Relaxed surfaces of CsRu2P2 (I4/mmm)

Miller indices refer to the conventional cell with roughly a = 4.0 Å, c = 14.1 Å. A slab's termination, or an adsorbate's site, needn't be the most stable one. Unless it was free, the lattice is the bulk crystal's, which may come from another functional.

A (001) slab (2 Cs, 4 P and 4 Ru atoms), relaxed in r2SCAN with the first 4 atoms held:
10
Lattice="4.0384 0 0 0 4.0384 0 0 0 28.0376" pbc="T T F"
Ru 2.019 0 11.71
Ru 0 2.019 11.71
P 0 0 12.808
Cs 2.019 2.019 15.23
Cs 0 0 8.511
P 2.019 2.019 10.566
P 0 0 17.656
Ru 2.019 0 18.736
Ru 0 2.019 18.736
P 2.019 2.019 19.807
